Relaxed structures: amorphous Fe67Co18Nb8B7

A learned potential made each cell by melting and quenching, and DFT then relaxed it at 0 K.

A cell of the glass, with its volume free (B7Co17Fe65Nb8), relaxed in r2SCAN:
97
Lattice="10.4726 0 0 0 10.4726 0 0 0 10.4726" pbc="T T T"
Co 2.69 6.662 0.011
Fe 5.073 6.76 0.104
Co 7.594 6.595 0.414
Fe 8.598 8.807 0.439
Fe 3.488 4.392 0.476
Co 5.886 0.425 0.564
Co 2.019 9.289 0.584
B 2.31 2.593 0.703
Fe 9.706 0.631 0.771
Fe 9.254 4.679 0.89
Fe 6.014 4.569 0.952
Nb 7.674 2.427 1.425
Fe 6.231 8.696 1.402
Co 0.248 2.636 1.494
Fe 4.316 2.266 1.563
Fe 1.183 4.979 1.664
Co 4.005 10.285 1.948
Fe 3.777 7.937 1.988
Fe 1.814 0.826 2.085
Fe 1.313 7.257 2.058
Fe 10.37 9.307 2.073
Fe 5.97 6.429 2.437
Fe 8.769 7.369 2.364
Fe 7.873 10.23 2.437
Fe 3.44 5.652 2.451
Fe 2.451 3.333 2.662
B 10.093 5.863 2.687
B 1.967 9.12 2.738
Fe 7.931 4.954 2.858
Fe 5.815 0.917 3.147
Fe 9.764 1.09 3.228
Nb 5.309 3.734 3.271
Fe 10.006 3.782 3.395
Fe 5.364 8.854 3.595
Fe 7.8 2.357 3.903
B 9.155 9.435 3.926
Fe 1.27 5.574 4.053
Fe 0.073 7.808 4.105
Fe 3.299 9.844 4.112
Fe 3.739 1.747 4.163
Fe 2.589 7.556 4.231
Fe 1.345 2.119 4.331
Nb 7.213 7.454 4.433
Fe 0.872 10 4.423
Fe 4.599 6.188 4.454
Fe 9.351 5.934 4.719
Fe 2.995 4.18 4.818
Fe 6.698 4.939 4.911
Fe 7.012 10.024 4.897
B 9.771 2.38 5.009
Co 9.069 0.467 5.483
B 2.461 0.487 5.583
Co 8.576 3.97 5.588
Fe 4.67 8.263 5.716
Nb 6.301 2.02 5.829
Fe 8.944 8.513 5.922
Co 4.775 4.067 6.129
Nb 0.657 4.205 6.109
Fe 4.572 0.091 6.166
Fe 0.642 1.154 6.337
Fe 2.337 8.808 6.295
Fe 2.974 6.215 6.443
Fe 2.901 2.255 6.463
Fe 5.673 6.252 6.622
Fe 8.223 6.226 6.809
Fe 0.333 6.888 6.784
Fe 9.033 2.383 7.098
Co 6.619 8.391 7.06
B 2.851 4.154 7.152
Co 0.185 9.299 7.154
Fe 7.626 10.446 7.347
Fe 6.893 4.14 7.389
Co 4.805 2.259 7.852
Nb 2.542 0.117 8.116
Fe 0.852 2.744 8.11
Fe 4.342 7.892 8.154
Fe 9.832 0.606 8.441
Fe 9.635 4.915 8.424
Fe 1.814 5.441 8.477
Co 1.98 7.946 8.531
Fe 8.722 8.102 8.474
Fe 5.438 0.113 8.573
Co 7.277 2.104 8.563
Nb 4.545 4.997 8.612
Co 6.777 6.438 8.711
Fe 2.958 2.924 9.093
Co 6.507 8.659 9.509
Fe 7.563 4.356 9.626
Fe 0.234 9.261 9.627
Fe 7.838 0.265 9.828
Fe 9.357 2.625 9.756
Fe 5.537 2.637 10.013
Fe 1.161 1.281 10.051
Fe 0.944 3.993 10.105
Co 4.19 9.024 10.222
Fe 3.551 0.895 10.297
Nb 10.441 6.811 10.416

A cell of the glass, with its volume free (B7Co19Fe69Nb8), relaxed in r2SCAN:
103
Lattice="10.688 0 0 0 10.688 0 0 0 10.688" pbc="T T T"
Co 8.628 5.463 0.029
Co 7.332 7.751 0.084
Fe 3.528 2.346 0.162
Fe 9.148 2.495 0.265
Fe 2.212 4.411 0.506
Fe 3.115 8.764 0.456
Fe 7.357 0.585 0.791
Co 0.362 5.893 0.864
Co 5.811 9.431 0.923
Fe 1.172 2.214 1.027
B 9.169 7.294 0.965
Fe 7.27 3.745 1.094
Fe 4.745 4.457 1.092
Fe 1.33 10.392 1.127
Co 9.75 0.385 1.175
Co 0.247 8.353 1.242
Co 3.537 0.441 1.418
Fe 5.054 7.187 1.466
Fe 5.471 1.878 1.696
Fe 9.774 4.213 1.835
Fe 8.319 8.952 1.972
Nb 7.274 6.302 2.24
Nb 2.329 6.667 2.189
Fe 3.383 2.94 2.569
Fe 1.33 4.216 2.729
B 6.335 8.493 2.671
B 8.558 0.16 2.788
Fe 7.903 2.106 2.87
Nb 4.041 9.252 2.964
Fe 10.361 1.832 3.14
Co 6.066 3.936 3.08
Fe 6.467 10.636 3.129
Nb 9.945 6.798 3.189
Fe 10.238 9.794 3.248
Fe 1.967 0.634 3.253
Fe 4.512 5.524 3.38
Fe 1.519 8.704 3.719
B 5.984 2.041 3.751
Fe 8.433 4.227 3.751
Co 4.253 0.976 3.889
Co 5.521 7.534 4.274
Fe 10.604 4.403 4.503
Nb 7.895 8.576 4.514
Fe 3.23 7.259 4.607
Co 2.578 4.809 4.691
Fe 4.481 3.293 4.837
Fe 8.788 0.43 4.884
Fe 1.974 2.487 4.888
Fe 7.151 5.94 4.864
Co 0.957 6.551 5.034
Fe 0.653 0.205 5.205
Fe 6.847 3.433 5.296
Co 5.39 9.715 5.3
Fe 2.933 10.055 5.421
Fe 6.288 1.127 5.53
Fe 10.401 8.694 5.536
Fe 10.185 2.255 5.633
Co 4.849 5.585 5.782
Fe 9.307 6.493 5.907
B 1.886 8.174 5.932
Fe 4.035 1.416 6.226
Fe 8.842 4.151 6.31
Fe 4.152 8.033 6.653
Fe 2.619 6.227 6.822
Co 6.522 7.803 6.795
Fe 7.499 10.048 6.785
Fe 8.091 1.869 6.875
Nb 0.75 4.398 6.873
Fe 3.194 3.801 7.028
Co 6.959 5.299 7.084
Fe 1.534 1.553 7.172
Fe 5.553 3.413 7.35
Co 1.635 9.563 7.38
Nb 9.994 0.012 7.474
B 3.036 0.212 7.535
Fe 0.53 7.312 7.459
Fe 4.917 10.044 7.677
Fe 8.985 8.326 7.789
Fe 4.761 6.077 8.124
Co 6.247 1.234 8.197
Fe 10.023 2.638 8.16
Fe 9.538 5.566 8.155
Fe 3.92 1.853 8.522
Fe 7.48 6.764 8.755
Fe 2.777 7.961 8.782
Nb 7.814 3.804 8.947
Fe 1.778 5.606 9.031
Fe 1.788 2.935 9.15
Fe 6.976 9.631 9.12
Fe 8.31 0.988 9.285
Fe 3.988 4.208 9.361
Fe 2.45 0.228 9.571
Fe 5.18 8.071 9.58
Fe 0.78 9.14 9.577
Fe 0.176 1.041 9.779
Fe 10.163 7.137 9.761
Fe 10.576 4.173 9.966
Fe 4.956 0.242 10.144
Fe 5.844 2.67 10.07
Co 6.056 5.537 10.196
Fe 9.127 9.392 10.294
Fe 3.599 6.378 10.469
B 1.581 7.326 10.579

A cell of the glass, with its volume free (B7Co17Fe65Nb8), relaxed in r2SCAN:
97
Lattice="10.4747 0 0 0 10.4747 0 0 0 10.4747" pbc="T T T"
Fe 7.165 6.04 0.069
Nb 4.651 6.771 0.143
Co 2.219 0.196 0.185
Fe 6.986 2.194 0.285
Fe 5.648 4.208 0.264
Co 0.47 7.439 0.428
Co 4.47 9.416 0.475
Nb 4.325 1.745 0.651
Fe 2.131 3.005 0.762
Fe 10.334 3.656 1.278
Fe 9.079 1.41 1.406
Fe 2.899 7.908 1.513
Fe 6.497 10.345 1.541
Co 8.894 9.187 1.739
Fe 8.018 3.996 1.787
Fe 9.037 6.535 1.831
Nb 3.473 4.799 1.981
Co 6.573 7.772 1.975
Fe 0.949 1.299 2.065
Fe 0.83 9.053 2.077
Fe 3.075 10.387 2.336
Fe 6.106 5.454 2.407
Fe 1.17 6.388 2.393
Co 5.596 3.131 2.516
B 4.951 0.977 2.865
Fe 7.264 1.575 3.025
Fe 3.359 2.323 3.026
Fe 1.432 3.732 3.117
Co 4.924 9.129 3.117
Co 4.144 6.795 3.262
B 8.159 7.695 3.322
Fe 9.829 0.132 3.549
Fe 10.013 4.996 3.534
B 1.519 10.217 3.596
Fe 9.583 2.556 3.757
Fe 7.572 9.49 3.776
B 5.943 0.257 4.035
Fe 7.973 5.864 4.039
Fe 10.168 7.881 4.092
Fe 2.378 8.247 4.083
Fe 1.541 1.605 4.38
Fe 7.353 3.542 4.37
Fe 6.142 7.285 4.351
Fe 3.651 0.004 4.712
Fe 1.629 5.814 4.663
Fe 5.099 2.094 4.803
Co 2.974 3.789 4.941
Fe 5.274 4.82 4.868
B 4.321 8.254 4.922
B 9.409 9.587 5.25
B 9.078 4.423 5.342
Co 1.049 9.718 5.447
Co 0.482 3.66 5.527
Nb 7.715 0.789 5.65
Fe 3.643 6.428 5.732
Fe 7.992 8.042 5.683
Fe 5.799 9.486 5.675
Fe 10.274 1.086 5.928
Fe 9.938 6.307 5.976
Fe 7.413 5.369 6.273
Fe 2.594 1.518 6.463
Co 1.444 7.583 6.482
Fe 6.327 3.18 6.625
Fe 5.656 7.389 6.648
Fe 8.708 2.906 6.691
Fe 3.385 8.987 6.7
Co 4.037 3.364 6.918
Fe 5.145 0.846 7.055
Fe 9.71 8.85 7.132
Nb 1.971 4.82 7.266
Fe 0.48 2.502 7.697
Fe 9.665 4.739 7.737
Co 7.273 9.525 7.863
Nb 5.26 5.304 8.037
Nb 1.3 10.239 7.997
Co 9.38 0.631 8.09
Nb 8.008 6.88 8.113
Fe 7.317 1.633 8.231
Fe 3.207 6.805 8.208
Fe 0.392 6.902 8.499
Fe 4.928 8.578 8.534
Fe 3.661 0.149 8.771
Fe 2.6 2.266 8.85
Fe 5.223 2.627 8.841
Fe 7.385 4.19 8.821
Fe 5.888 0.281 9.526
Fe 0.859 4.065 9.463
Fe 9.073 2.838 9.567
Co 3.53 4.316 9.607
Fe 2.415 8.484 9.656
Fe 8.261 0.07 10.038
Fe 0.459 1.599 10.063
Fe 8.863 7.982 10.087
Fe 9.448 5.432 10.154
Fe 6.667 8.541 10.222
Co 2.02 5.898 10.343
Fe 0.074 9.702 10.258

A cell of the glass, with its volume free (B7Co19Fe69Nb8), relaxed in r2SCAN:
103
Lattice="10.6786 0 0 0 10.6786 0 0 0 10.6786" pbc="T T T"
B 5.768 4.26 0.122
Fe 7.4 5.744 0.13
Fe 6.531 8.467 0.096
Fe 1.23 1.531 0.176
Fe 2.018 6.407 0.546
Fe 9.902 6.522 0.491
Fe 5.176 0.044 0.712
Fe 3.763 4.691 0.829
Fe 5.023 6.688 0.769
Nb 3.124 8.655 0.784
Co 10.409 3.155 1.04
Fe 7.6 3.263 1.048
Fe 9.376 8.862 1.324
Co 0.976 10.085 1.305
B 6.867 1.244 1.355
Nb 9.33 0.771 1.659
Fe 5.088 2.66 1.742
Fe 2.424 2.898 1.754
Fe 3.131 0.429 1.979
Fe 8.926 4.969 2.016
Fe 7.412 7.257 2.029
Fe 7.129 9.878 2.038
Co 0.908 7.779 2.082
Fe 6.061 4.984 2.243
Nb 1.024 5.097 2.458
Fe 5.007 8.803 2.559
Co 0.943 1.398 2.72
Fe 3.339 6.623 2.671
B 5.474 6.809 2.998
Fe 5.513 0.652 3.085
Fe 9.598 7.011 3.178
Co 7.546 1.733 3.296
Fe 9.752 2.856 3.329
Fe 3.643 4.29 3.306
Co 2.554 9.066 3.269
Fe 0.226 9.654 3.578
Fe 3.622 1.912 3.798
Co 7.745 4.337 3.846
Fe 8.543 9.368 3.845
B 2.072 0.265 4.078
B 9.303 0.752 4.07
Fe 5.765 3.142 4.123
Fe 1.596 3.142 4.234
Fe 1.345 7.211 4.335
Fe 7.039 7.211 4.406
Co 6.256 9.522 4.476
Fe 10.336 4.856 4.577
Fe 5.252 5.382 4.692
Fe 3.979 10.264 4.723
Nb 4.082 7.578 4.963
Fe 0.401 1.165 5.085
Fe 2.334 5.196 5.243
Co 8.483 2.684 5.415
Fe 9.98 7.642 5.373
Co 5.515 1.352 5.543
Co 7.813 0.391 5.559
Fe 8.334 5.543 5.722
Fe 1.756 9.445 5.736
Fe 2.647 1.359 5.941
Co 9.887 10.096 5.86
Co 3.778 3.417 6.026
B 5.997 8.254 6.106
Fe 8.001 8.545 6.29
Fe 0.701 3.141 6.509
Fe 6.348 3.896 6.581
Fe 0.062 5.781 6.662
Fe 6.362 6.387 6.707
Fe 2.082 7.103 6.848
Fe 5.953 10.159 6.813
Fe 4.158 5.565 7.029
Fe 9.574 1.308 7.266
Fe 4.363 8.029 7.416
Fe 3.594 10.403 7.435
Fe 8.961 3.717 7.482
Fe 1.139 0.411 7.612
Fe 7.172 1.741 7.572
Co 2.08 4.683 7.718
Nb 10.475 8.51 7.654
Fe 4.809 1.952 7.79
Fe 8.196 10.222 8.111
B 0.023 4.574 8.308
Nb 8.529 6.146 8.337
Fe 2.513 2.266 8.352
Fe 6.782 8.295 8.353
Fe 2.191 8.814 8.594
Fe 0.155 2.546 8.865
Fe 4.281 4.038 9.012
Fe 0.561 6.441 9.041
Fe 6.992 3.945 9.056
Fe 5.629 6.179 9.078
Fe 5.655 10.637 9.064
Fe 3.166 6.504 9.185
Co 4.52 8.673 9.551
Fe 8.597 2.022 9.695
Co 8.894 8.277 9.686
Nb 10.34 10.591 9.714
Fe 2.91 0.094 9.84
Fe 9.407 4.361 10.043
Co 6.123 2.058 10.173
Nb 1.558 4.209 10.173
Fe 0.705 8.355 10.394
Co 7.65 10.555 10.422
Co 3.734 2.185 10.488
